Relaxed structures from a DFT study of Ru(PhEt)(chd) adsorbed on Ru(0001) precovered with 1.3 PhEt per nm²

They can include metastable forms and reference structures, such as a clean host or a free molecule. Learned potentials proposed many of the starting structures, and made any amorphous part.

A slab (C30H38Ru101), relaxed in rev-vdW-DF2 with the first 50 atoms held:
169
Lattice="13.5531 0 0 -6.7765 11.7373 0 0 0 30" pbc="T T F"
Ru 0 1.565 6
Ru 2.711 1.565 6
Ru 5.421 1.565 6
Ru 8.132 1.565 6
Ru 10.842 1.565 6
Ru -1.355 3.912 6
Ru 1.355 3.912 6
Ru 4.066 3.912 6
Ru 6.777 3.912 6
Ru 9.487 3.912 6
Ru -2.711 6.26 6
Ru 0 6.26 6
Ru 2.711 6.26 6
Ru 5.421 6.26 6
Ru 8.132 6.26 6
Ru -4.066 8.607 6
Ru -1.355 8.607 6
Ru 1.355 8.607 6
Ru 4.066 8.607 6
Ru 6.776 8.607 6
Ru -5.421 10.955 6
Ru -2.711 10.955 6
Ru 0 10.955 6
Ru 2.711 10.955 6
Ru 5.421 10.955 6
Ru 1.355 0.782 8.138
Ru 4.066 0.782 8.138
Ru 6.777 0.782 8.138
Ru 9.487 0.782 8.138
Ru 12.198 0.782 8.138
Ru 0 3.13 8.138
Ru 2.711 3.13 8.138
Ru 5.421 3.13 8.138
Ru 8.132 3.13 8.138
Ru 10.843 3.13 8.138
Ru -1.355 5.477 8.138
Ru 1.355 5.477 8.138
Ru 4.066 5.477 8.138
Ru 6.777 5.477 8.138
Ru 9.487 5.477 8.138
Ru -2.711 7.825 8.138
Ru 0 7.825 8.138
Ru 2.711 7.825 8.138
Ru 5.421 7.825 8.138
Ru 8.132 7.825 8.138
Ru -4.066 10.172 8.138
Ru -1.355 10.172 8.138
Ru 1.355 10.172 8.138
Ru 4.066 10.172 8.138
Ru 6.777 10.172 8.138
Ru 2.712 1.562 10.247
Ru 4.063 8.614 10.246
Ru -0.004 1.566 10.275
Ru 5.413 1.563 10.279
Ru 8.128 1.57 10.287
Ru 10.839 1.564 10.274
Ru -1.362 3.914 10.283
Ru 1.351 3.911 10.262
Ru 4.069 3.902 10.286
Ru 6.78 3.911 10.278
Ru 9.49 3.923 10.272
Ru -2.718 6.254 10.269
Ru -0.003 6.259 10.273
Ru 2.71 6.252 10.255
Ru 5.413 6.26 10.271
Ru 8.134 6.254 10.268
Ru -4.059 8.605 10.29
Ru -1.353 8.604 10.278
Ru 1.365 8.606 10.286
Ru 6.773 8.613 10.288
Ru 2.716 10.95 10.276
Ru 5.417 10.949 10.268
Ru -5.414 10.957 10.289
Ru -2.713 10.959 10.27
Ru -0.001 10.958 10.277
Ru 6.814 0.772 12.332
Ru 9.481 0.821 12.329
Ru 12.177 0.814 12.324
Ru -0.015 3.135 12.328
Ru 8.118 3.114 12.334
Ru 10.858 3.078 12.325
Ru 6.754 5.445 12.315
Ru 1.349 5.483 12.31
Ru 4.067 5.47 12.324
Ru 0.025 7.841 12.321
Ru 8.131 7.833 12.314
Ru -4.076 10.154 12.334
Ru -1.308 10.174 12.32
Ru 1.326 10.197 12.341
Ru 6.799 10.164 12.346
Ru 1.33 0.774 12.371
Ru 2.706 3.167 12.364
Ru 5.456 3.154 12.353
Ru -1.334 5.455 12.364
Ru -2.694 7.837 12.374
Ru 2.694 7.802 12.379
Ru 5.446 7.807 12.361
Ru 4.11 0.735 12.461
Ru 9.447 5.491 12.464
Ru 4.055 10.231 12.455
C 4.036 2.346 14.399
C 5.38 9.386 14.396
C 2.949 0.148 14.49
C 1.635 0.774 14.513
C 1.559 2.209 14.483
C 2.753 3.014 14.5
C 9.415 6.592 14.525
C 4.018 7.312 14.493
C 5.315 7.939 14.498
C 2.816 8.099 14.517
C 2.933 9.55 14.478
C 4.168 0.912 14.605
H 8.422 3.372 14.55
C -1.373 5.684 14.63
C -1.656 7.113 14.597
C -3.036 7.571 14.613
C 4.206 10.219 14.6
H 4.922 2.95 14.667
C 9.671 5.154 14.702
H 6.349 9.841 14.673
H -1.297 10.122 14.714
H 9.376 0.858 14.793
H 0.613 2.68 14.782
C -2.477 4.751 14.753
H 3.958 6.262 14.804
H 8.425 6.971 14.795
H -0.84 7.824 14.762
H 2.034 10.117 14.763
H -3.795 10.831 14.796
H 11.892 0.414 14.859
H 6.29 0.8 14.916
H 2.709 4.018 14.932
H 6.779 5.226 14.855
H -0.367 5.352 14.893
H -3.271 8.599 14.886
H 0.811 0.217 14.968
H 11.302 3.698 14.953
H 6.152 7.408 14.956
H 1.914 7.67 14.962
C 8.643 4.188 15.288
C 5.364 0.445 15.419
C 4.396 11.497 15.401
C 9.913 0.553 15.715
C 7.33 4.814 15.726
C -1.313 10.686 15.672
H 9.113 3.674 16.144
H 6.679 4.05 16.179
H -0.378 10.442 16.199
H 10.169 1.476 16.258
H -2.152 10.311 16.279
H 2.433 11.716 16.338
H 5.328 0.97 16.395
Ru -2.704 6.261 16.395
H 4.891 11.221 16.354
H 7.488 5.617 16.462
H -3.87 8.47 17.718
H 11.062 3.921 17.991
C -3.532 7.459 17.98
C -2.781 4.971 18.127
C -2.114 7.286 18.147
H -1.386 8.101 18.107
C -1.704 5.915 18.228
H -0.648 5.633 18.252
H 8.037 6.761 18.428
H 8.694 4.541 18.461
C 9.055 6.663 18.84
C 9.479 5.183 18.894
H 9.603 4.845 19.94
H 9.013 7.098 19.856

A slab (C30H38Ru101), relaxed in rev-vdW-DF2 with the first 50 atoms held:
169
Lattice="13.5531 0 0 -6.7765 11.7373 0 0 0 30" pbc="T T F"
Ru 0 1.565 6
Ru 2.711 1.565 6
Ru 5.421 1.565 6
Ru 8.132 1.565 6
Ru 10.842 1.565 6
Ru -1.355 3.912 6
Ru 1.355 3.912 6
Ru 4.066 3.912 6
Ru 6.777 3.912 6
Ru 9.487 3.912 6
Ru -2.711 6.26 6
Ru 0 6.26 6
Ru 2.711 6.26 6
Ru 5.421 6.26 6
Ru 8.132 6.26 6
Ru -4.066 8.607 6
Ru -1.355 8.607 6
Ru 1.355 8.607 6
Ru 4.066 8.607 6
Ru 6.776 8.607 6
Ru -5.421 10.955 6
Ru -2.711 10.955 6
Ru 0 10.955 6
Ru 2.711 10.955 6
Ru 5.421 10.955 6
Ru 1.355 0.782 8.138
Ru 4.066 0.782 8.138
Ru 6.777 0.782 8.138
Ru 9.487 0.782 8.138
Ru 12.198 0.782 8.138
Ru 0 3.13 8.138
Ru 2.711 3.13 8.138
Ru 5.421 3.13 8.138
Ru 8.132 3.13 8.138
Ru 10.843 3.13 8.138
Ru -1.355 5.477 8.138
Ru 1.355 5.477 8.138
Ru 4.066 5.477 8.138
Ru 6.777 5.477 8.138
Ru 9.487 5.477 8.138
Ru -2.711 7.825 8.138
Ru 0 7.825 8.138
Ru 2.711 7.825 8.138
Ru 5.421 7.825 8.138
Ru 8.132 7.825 8.138
Ru -4.066 10.172 8.138
Ru -1.355 10.172 8.138
Ru 1.355 10.172 8.138
Ru 4.066 10.172 8.138
Ru 6.777 10.172 8.138
Ru 0 1.569 10.278
Ru 2.709 1.567 10.262
Ru 5.423 1.558 10.265
Ru 8.128 1.562 10.268
Ru 10.846 1.559 10.267
Ru -1.344 3.918 10.268
Ru 1.342 3.909 10.283
Ru 4.069 3.912 10.278
Ru 6.772 3.908 10.281
Ru 9.482 3.918 10.271
Ru -2.71 6.262 10.282
Ru -0.011 6.251 10.283
Ru 2.717 6.258 10.278
Ru 5.423 6.267 10.254
Ru 8.128 6.265 10.275
Ru -4.067 8.61 10.285
Ru -1.357 8.605 10.273
Ru 1.348 8.606 10.278
Ru 4.069 8.603 10.271
Ru 6.766 8.601 10.263
Ru -5.417 10.951 10.279
Ru -2.708 10.957 10.264
Ru -0.001 10.959 10.261
Ru 2.706 10.957 10.279
Ru 5.426 10.952 10.279
Ru 12.204 0.725 12.33
Ru 1.356 0.763 12.315
Ru 9.499 0.774 12.317
Ru 2.72 3.149 12.313
Ru 5.41 3.124 12.316
Ru 8.137 3.112 12.305
Ru 10.835 3.121 12.32
Ru 1.4 5.506 12.323
Ru 4.055 5.459 12.316
Ru 9.475 5.489 12.307
Ru -2.692 7.828 12.316
Ru 0.014 7.816 12.324
Ru 2.675 7.839 12.321
Ru 1.38 10.149 12.319
Ru -4.07 10.182 12.319
Ru 4.04 10.193 12.319
Ru 6.793 10.202 12.319
Ru 4.015 0.814 12.445
Ru 0.034 3.108 12.422
Ru 6.791 5.421 12.44
Ru 8.17 7.842 12.45
Ru 5.369 7.865 12.45
Ru -1.349 10.123 12.438
Ru 6.841 0.79 12.473
Ru -1.354 5.501 12.461
C 3.95 0.02 14.525
C 6.139 1.249 14.54
C 4.676 1.256 14.527
C -1.17 2.536 14.464
C 11.118 3.274 14.504
C -2.35 4.739 14.515
C 6.034 5.752 14.512
C 7.466 5.789 14.534
C 5.27 7 14.508
C 8.16 7.079 14.542
C 7.402 8.294 14.527
C -2.099 10.489 14.517
C -0.666 10.491 14.524
C 6.869 0.012 14.579
H 12.347 1.45 14.64
H 1.728 5.929 14.605
C 5.933 8.275 14.563
C 0.116 3.217 14.688
H 10.29 5.293 14.743
C -1.066 5.421 14.72
H 10.186 2.767 14.769
H 2.933 0.015 14.926
H 4.181 2.14 14.934
H 5.533 4.864 14.909
H 4.247 6.956 14.898
H 7.881 9.195 14.924
H -2.617 9.611 14.912
H -0.157 9.606 14.918
H 6.631 2.134 14.959
H 0.958 2.596 14.995
H 7.992 4.926 14.954
H 9.164 7.114 14.975
H 4.189 9.453 15.019
H 5.696 10.374 14.987
H 2.005 10.842 14.994
H 8.77 0.864 15.136
C 0.103 4.622 15.09
H -1.093 6.457 15.068
H 2.907 3.87 15.167
C 5.256 9.412 15.307
C 1.397 11.695 15.352
C 1.357 5.345 15.492
C 2.494 4.469 15.998
H 1.084 6.119 16.231
Ru -1.35 3.801 16.397
H 3.313 5.089 16.392
H 2.167 3.786 16.797
C 5.382 9.263 16.83
C 1.152 11.564 16.862
H 6.438 9.237 17.141
H 0.54 10.676 17.085
H 4.906 8.333 17.177
H 7.398 0.707 17.256
H 4.897 10.107 17.345
H 2.102 11.462 17.407
H -0.731 1.381 17.706
H -3.085 5.538 17.79
H 10.351 1.387 17.94
C -1.267 2.312 17.926
H 9.212 3.396 17.95
C -2.559 4.593 17.97
C -0.461 3.446 18.292
C -1.165 4.69 18.315
H 0.621 3.403 18.431
C 10.903 2.136 18.528
C 10.138 3.477 18.543
H -0.642 5.638 18.464
H 10.99 1.721 19.55
H 9.82 3.74 19.57

A slab (C30H38Ru101), relaxed in rev-vdW-DF2 with the first 50 atoms held:
169
Lattice="13.5531 0 0 -6.7765 11.7373 0 0 0 30" pbc="T T F"
Ru 0 1.565 6
Ru 2.711 1.565 6
Ru 5.421 1.565 6
Ru 8.132 1.565 6
Ru 10.842 1.565 6
Ru -1.355 3.912 6
Ru 1.355 3.912 6
Ru 4.066 3.912 6
Ru 6.777 3.912 6
Ru 9.487 3.912 6
Ru -2.711 6.26 6
Ru 0 6.26 6
Ru 2.711 6.26 6
Ru 5.421 6.26 6
Ru 8.132 6.26 6
Ru -4.066 8.607 6
Ru -1.355 8.607 6
Ru 1.355 8.607 6
Ru 4.066 8.607 6
Ru 6.776 8.607 6
Ru -5.421 10.955 6
Ru -2.711 10.955 6
Ru 0 10.955 6
Ru 2.711 10.955 6
Ru 5.421 10.955 6
Ru 1.355 0.782 8.138
Ru 4.066 0.782 8.138
Ru 6.777 0.782 8.138
Ru 9.487 0.782 8.138
Ru 12.198 0.782 8.138
Ru 0 3.13 8.138
Ru 2.711 3.13 8.138
Ru 5.421 3.13 8.138
Ru 8.132 3.13 8.138
Ru 10.843 3.13 8.138
Ru -1.355 5.477 8.138
Ru 1.355 5.477 8.138
Ru 4.066 5.477 8.138
Ru 6.777 5.477 8.138
Ru 9.487 5.477 8.138
Ru -2.711 7.825 8.138
Ru 0 7.825 8.138
Ru 2.711 7.825 8.138
Ru 5.421 7.825 8.138
Ru 8.132 7.825 8.138
Ru -4.066 10.172 8.138
Ru -1.355 10.172 8.138
Ru 1.355 10.172 8.138
Ru 4.066 10.172 8.138
Ru 6.777 10.172 8.138
Ru 6.774 3.912 10.248
Ru 5.422 10.956 10.245
Ru 0.004 1.562 10.268
Ru 2.711 1.567 10.272
Ru 5.425 1.573 10.274
Ru 8.127 1.573 10.288
Ru 10.845 1.57 10.266
Ru -1.352 3.919 10.276
Ru 1.357 3.91 10.276
Ru 4.073 3.914 10.276
Ru 9.495 3.919 10.27
Ru -2.702 6.262 10.283
Ru -0.002 6.27 10.291
Ru 2.712 6.263 10.283
Ru 5.42 6.256 10.286
Ru 8.138 6.259 10.267
Ru -4.066 8.606 10.269
Ru -1.356 8.604 10.271
Ru 1.355 8.608 10.272
Ru 4.072 8.612 10.279
Ru 6.775 8.609 10.263
Ru -5.43 10.956 10.278
Ru -2.711 10.95 10.28
Ru -0.006 10.954 10.284
Ru 2.709 10.961 10.275
Ru 4.031 0.746 12.324
Ru 1.393 0.812 12.343
Ru 9.47 0.78 12.332
Ru 0.002 3.14 12.317
Ru 2.674 3.115 12.327
Ru 10.866 3.128 12.317
Ru 1.394 5.447 12.326
Ru 9.5 5.468 12.317
Ru 2.724 7.806 12.32
Ru 5.427 7.82 12.341
Ru 8.14 7.827 12.306
Ru -4.066 10.184 12.315
Ru -1.355 10.206 12.328
Ru 1.345 10.197 12.314
Ru 6.777 0.738 12.351
Ru 12.205 0.812 12.377
Ru 5.377 3.091 12.424
Ru 8.17 3.125 12.389
Ru -1.353 5.452 12.389
Ru 4.03 5.515 12.351
Ru 6.782 5.503 12.366
Ru -2.745 7.836 12.437
Ru 0.052 7.847 12.406
Ru 6.808 10.142 12.412
Ru 4.026 10.166 12.383
C 6.542 2.366 14.448
C 5.489 4.592 14.431
C 5.571 9.471 14.446
C 13.323 0.004 14.452
C 12.01 0.592 14.515
C 7.86 2.969 14.53
C 7.963 4.397 14.507
H 1.436 5.065 14.506
C 6.785 5.236 14.507
C -2.262 8.412 14.547
C 4.236 10.028 14.528
C 6.752 10.303 14.548
C 4.08 11.452 14.48
C 5.336 3.156 14.563
C -2.692 7.007 14.591
H 0.619 0.639 14.748
H 6.463 1.303 14.73
H 4.613 5.206 14.704
H 5.682 8.417 14.749
C -0.843 8.687 14.722
H 9.886 0.132 14.78
H 8.908 4.839 14.84
C -1.715 5.917 14.769
H -3.732 6.797 14.845
C 0.126 7.606 14.753
H -2.965 9.199 14.817
H 3.219 3.098 14.914
H -0.304 3.361 14.931
H 3.434 9.406 14.932
H -0.503 9.719 14.852
H 4.021 1.529 15.034
H 11.892 1.584 14.955
H 8.676 2.381 14.957
H -2.084 4.93 15.047
C -0.32 6.236 14.955
H 6.851 6.225 14.97
H 1.153 7.844 15.035
H -4.722 10.383 15.034
H 8.132 8.751 15.084
C 4.136 2.6 15.292
C -5.618 9.809 15.347
C 0.718 5.222 15.359
C 0.188 3.864 15.787
H 1.01 3.214 16.12
H 1.338 5.673 16.152
Ru -1.426 7.43 16.453
H -0.539 3.954 16.609
C 4.242 2.775 16.813
C 7.717 9.958 16.859
H 4.312 3.84 17.084
H -6.012 11.012 17.127
H 5.138 2.269 17.206
H 6.841 9.378 17.19
H 3.362 2.351 17.321
H -4.962 9.605 17.424
H -3.972 7.444 17.677
C -2.927 7.312 17.983
H -2.561 9.522 18.039
C -2.152 8.514 18.147
H 0.706 6.7 18.17
C -0.368 6.906 18.251
C -0.748 8.291 18.276
H -0.035 9.12 18.279
H 10.437 5.215 18.384
H -0.859 4.878 18.783
C -2.67 6.102 18.864
C -1.157 5.898 19.072
H -3.191 6.221 19.833
H -0.89 6.003 20.14

A slab (C30H38Ru101), relaxed in rev-vdW-DF2 with the first 50 atoms held:
169
Lattice="13.5531 0 0 -6.7765 11.7373 0 0 0 30" pbc="T T F"
Ru 0 1.565 6
Ru 2.711 1.565 6
Ru 5.421 1.565 6
Ru 8.132 1.565 6
Ru 10.842 1.565 6
Ru -1.355 3.912 6
Ru 1.355 3.912 6
Ru 4.066 3.912 6
Ru 6.777 3.912 6
Ru 9.487 3.912 6
Ru -2.711 6.26 6
Ru 0 6.26 6
Ru 2.711 6.26 6
Ru 5.421 6.26 6
Ru 8.132 6.26 6
Ru -4.066 8.607 6
Ru -1.355 8.607 6
Ru 1.355 8.607 6
Ru 4.066 8.607 6
Ru 6.776 8.607 6
Ru -5.421 10.955 6
Ru -2.711 10.955 6
Ru 0 10.955 6
Ru 2.711 10.955 6
Ru 5.421 10.955 6
Ru 1.355 0.782 8.138
Ru 4.066 0.782 8.138
Ru 6.777 0.782 8.138
Ru 9.487 0.782 8.138
Ru 12.198 0.782 8.138
Ru 0 3.13 8.138
Ru 2.711 3.13 8.138
Ru 5.421 3.13 8.138
Ru 8.132 3.13 8.138
Ru 10.843 3.13 8.138
Ru -1.355 5.477 8.138
Ru 1.355 5.477 8.138
Ru 4.066 5.477 8.138
Ru 6.777 5.477 8.138
Ru 9.487 5.477 8.138
Ru -2.711 7.825 8.138
Ru 0 7.825 8.138
Ru 2.711 7.825 8.138
Ru 5.421 7.825 8.138
Ru 8.132 7.825 8.138
Ru -4.066 10.172 8.138
Ru -1.355 10.172 8.138
Ru 1.355 10.172 8.138
Ru 4.066 10.172 8.138
Ru 6.777 10.172 8.138
Ru 5.419 1.567 10.247
Ru 0.002 1.559 10.28
Ru 2.717 1.564 10.278
Ru 8.131 1.571 10.27
Ru 10.848 1.564 10.283
Ru -1.35 3.923 10.283
Ru 1.355 3.914 10.279
Ru 4.07 3.905 10.276
Ru 6.776 3.9 10.275
Ru 9.488 3.915 10.277
Ru -2.703 6.25 10.273
Ru -0.007 6.259 10.267
Ru 2.712 6.267 10.275
Ru 5.42 6.259 10.261
Ru 8.128 6.264 10.277
Ru -4.068 8.601 10.287
Ru -1.358 8.592 10.287
Ru 1.363 8.609 10.282
Ru 4.071 8.612 10.261
Ru 6.773 8.611 10.267
Ru -2.707 10.943 10.271
Ru -5.419 10.951 10.268
Ru -0.005 10.952 10.275
Ru 2.712 10.953 10.267
Ru 5.418 10.951 10.261
Ru 1.351 0.791 12.323
Ru 9.49 0.787 12.314
Ru 12.207 0.809 12.32
Ru 0.029 3.087 12.324
Ru 8.18 3.141 12.34
Ru 10.841 3.103 12.327
Ru 1.393 5.464 12.313
Ru 4.043 5.491 12.311
Ru 6.797 5.48 12.314
Ru 9.435 5.471 12.315
Ru 2.727 7.822 12.316
Ru 8.132 7.812 12.318
Ru -4.088 10.176 12.31
Ru -1.361 10.164 12.316
Ru 1.37 10.188 12.305
Ru 4.046 0.744 12.402
Ru 6.798 0.773 12.367
Ru 2.675 3.154 12.352
Ru 5.411 3.174 12.408
Ru -1.346 5.431 12.447
Ru -2.747 7.821 12.435
Ru 0.04 7.846 12.399
Ru 5.427 7.77 12.446
Ru 6.816 10.2 12.449
Ru 4.021 10.217 12.47
C 6.634 2.255 14.441
C 4.183 2.533 14.446
C 5.16 0.258 14.511
C 6.498 0.819 14.509
C 4.004 1.099 14.544
C 5.491 3.141 14.548
H 11.054 3.527 14.481
C 4.693 8.119 14.527
C 6.126 8.131 14.535
C 3.95 9.379 14.531
C 6.841 9.406 14.536
C 6.106 10.634 14.533
C -0.475 5.764 14.571
C 0.171 7.089 14.573
C -2.104 8.197 14.58
C -0.64 8.306 14.6
C 4.637 10.642 14.572
H 7.612 2.675 14.721
H 3.322 3.162 14.725
C -1.927 5.628 14.697
C -2.718 6.873 14.677
H 1.229 7.141 14.838
H -0.17 9.259 14.846
H 3.063 0.719 14.948
H 0.143 4.914 14.87
H 6.546 4.979 14.869
H 4.181 7.241 14.93
H 6.65 7.264 14.943
H -2.698 9.054 14.901
H 2.935 9.35 14.943
H 7.857 9.41 14.94
H -1.731 10.964 14.856
H 6.603 11.527 14.926
H 9.7 0.125 15.036
H 7.304 0.24 14.97
H 11.228 1.01 14.995
H 4.781 5.105 14.992
H -3.769 6.818 14.962
H 8.927 4.686 15.075
C 10.768 0.058 15.32
C -2.492 4.326 15.269
C 5.643 4.464 15.259
C 9.66 4.413 15.856
H -1.781 3.952 16.026
H 9.365 3.429 16.255
Ru -1.183 7.055 16.363
H 9.604 5.149 16.67
C 5.741 4.315 16.783
C 4.125 11.643 16.841
H 6.612 3.703 17.064
H 5.183 11.595 17.142
H 4.841 3.829 17.189
H 3.634 10.722 17.192
H 5.846 5.298 17.267
H 10.44 0.759 17.362
H 1.235 6.274 17.576
C 0.192 6.43 17.884
H 0.475 8.644 18.038
C -2.378 6.755 18.141
H -3.466 6.872 18.064
C -0.21 7.793 18.096
H -0.228 4.349 18.175
C -1.623 7.975 18.224
H -2.07 8.971 18.282
H -2.487 4.647 18.573
C -0.407 5.301 18.703
C -1.916 5.527 18.91
H 0.12 5.215 19.672
H -2.152 5.649 19.984

A slab (C30H38Ru101), relaxed in rev-vdW-DF2 with the first 50 atoms held:
169
Lattice="13.5531 0 0 -6.7765 11.7373 0 0 0 30" pbc="T T F"
Ru 0 1.565 6
Ru 2.711 1.565 6
Ru 5.421 1.565 6
Ru 8.132 1.565 6
Ru 10.842 1.565 6
Ru -1.355 3.912 6
Ru 1.355 3.912 6
Ru 4.066 3.912 6
Ru 6.777 3.912 6
Ru 9.487 3.912 6
Ru -2.711 6.26 6
Ru 0 6.26 6
Ru 2.711 6.26 6
Ru 5.421 6.26 6
Ru 8.132 6.26 6
Ru -4.066 8.607 6
Ru -1.355 8.607 6
Ru 1.355 8.607 6
Ru 4.066 8.607 6
Ru 6.776 8.607 6
Ru -5.421 10.955 6
Ru -2.711 10.955 6
Ru 0 10.955 6
Ru 2.711 10.955 6
Ru 5.421 10.955 6
Ru 1.355 0.782 8.138
Ru 4.066 0.782 8.138
Ru 6.777 0.782 8.138
Ru 9.487 0.782 8.138
Ru 12.198 0.782 8.138
Ru 0 3.13 8.138
Ru 2.711 3.13 8.138
Ru 5.421 3.13 8.138
Ru 8.132 3.13 8.138
Ru 10.843 3.13 8.138
Ru -1.355 5.477 8.138
Ru 1.355 5.477 8.138
Ru 4.066 5.477 8.138
Ru 6.777 5.477 8.138
Ru 9.487 5.477 8.138
Ru -2.711 7.825 8.138
Ru 0 7.825 8.138
Ru 2.711 7.825 8.138
Ru 5.421 7.825 8.138
Ru 8.132 7.825 8.138
Ru -4.066 10.172 8.138
Ru -1.355 10.172 8.138
Ru 1.355 10.172 8.138
Ru 4.066 10.172 8.138
Ru 6.777 10.172 8.138
Ru 6.775 8.605 10.243
Ru -0.001 10.957 10.245
Ru -0.001 1.569 10.267
Ru 2.713 1.568 10.287
Ru 5.421 1.562 10.28
Ru 8.134 1.561 10.28
Ru 10.844 1.566 10.286
Ru -1.352 3.911 10.273
Ru 1.352 3.91 10.269
Ru 4.063 3.915 10.282
Ru 6.777 3.913 10.276
Ru 9.488 3.913 10.282
Ru -2.713 6.26 10.267
Ru 0 6.255 10.282
Ru 2.712 6.261 10.267
Ru 5.428 6.262 10.275
Ru 8.128 6.261 10.275
Ru -4.063 8.61 10.263
Ru -1.351 8.6 10.276
Ru 1.351 8.601 10.278
Ru 4.067 8.607 10.266
Ru -5.416 10.951 10.275
Ru -2.708 10.957 10.287
Ru 2.708 10.959 10.287
Ru 5.421 10.951 10.277
Ru 1.365 0.811 12.338
Ru 12.183 0.814 12.331
Ru -0.002 3.137 12.337
Ru 2.717 3.137 12.338
Ru 10.841 3.134 12.344
Ru 5.401 3.173 12.332
Ru 8.148 3.175 12.332
Ru -1.362 5.48 12.344
Ru 1.356 5.477 12.339
Ru 4.034 5.452 12.331
Ru 9.522 5.458 12.334
Ru -2.705 7.785 12.324
Ru -0.003 7.766 12.349
Ru 2.693 7.787 12.324
Ru -4.056 10.179 12.333
Ru 4.065 10.181 12.342
Ru 4.032 0.811 12.352
Ru 6.777 0.837 12.415
Ru 9.54 0.805 12.356
Ru 6.778 5.434 12.352
Ru 5.377 7.795 12.414
Ru 8.161 7.808 12.37
Ru -1.379 10.149 12.369
Ru 1.379 10.155 12.362
Ru 6.78 10.201 12.362
C 8.007 0.025 14.436
C 5.543 0.079 14.436
C 6.669 7.145 14.441
C 5.425 9.269 14.417
C 7.932 7.855 14.51
C 7.905 9.296 14.48
C -0.05 9.636 14.462
C 6.662 10.016 14.503
C 1.222 10.314 14.5
C -1.286 10.369 14.509
C 6.792 0.803 14.556
H 1.793 1.165 14.597
C 5.396 7.827 14.552
H 8.944 0.532 14.721
H 4.629 0.628 14.723
H 6.683 6.079 14.725
H -0.073 8.577 14.748
H 4.508 9.812 14.707
H -4.745 9.842 14.787
H 8.794 7.346 14.947
H -2.168 9.895 14.947
H 6.636 11.019 14.929
H 5.947 2.724 14.992
H 7.715 2.695 14.988
H 4.217 6.105 15.031
H 3.296 7.606 14.95
H 2.074 9.803 14.957
H 1.902 4.859 15.116
H -0.568 2.028 15.173
C 6.822 2.117 15.3
C 4.259 7.177 15.301
C 1.35 1.018 15.603
H -0.443 5.317 15.593
H 4.034 3.754 15.813
C 0.045 1.513 15.923
C 2.031 4.539 16.158
H 0.641 7.414 16.532
H 3.144 0.274 16.552
C 3.249 3.921 16.556
C 2.079 0.483 16.72
C -0.291 5.45 16.678
H -1.138 7.464 16.669
C 6.827 1.918 16.821
C 4.391 7.341 16.82
Ru 1.523 2.569 17.026
C -0.231 6.945 17.015
H 5.939 1.353 17.146
H 7.719 1.357 17.141
C 0.973 4.746 17.093
H 4.417 8.406 17.101
H -1.156 4.988 17.183
H 5.319 6.874 17.186
C -0.287 1.392 17.315
H 6.831 2.887 17.343
H 3.545 6.866 17.339
H -5.453 10.271 17.293
H 12.37 1.932 17.646
C -5.386 11.296 17.71
H 5.987 11.084 17.805
C 3.389 3.43 17.879
C -0.011 0.095 18.057
H -0.135 7.106 18.1
H 4.29 2.886 18.163
C 1.14 4.249 18.416
H -4.766 11.218 18.617
C 2.337 3.593 18.826
H -0.099 0.273 19.14
H 0.307 4.329 19.119
H 2.438 3.205 19.839
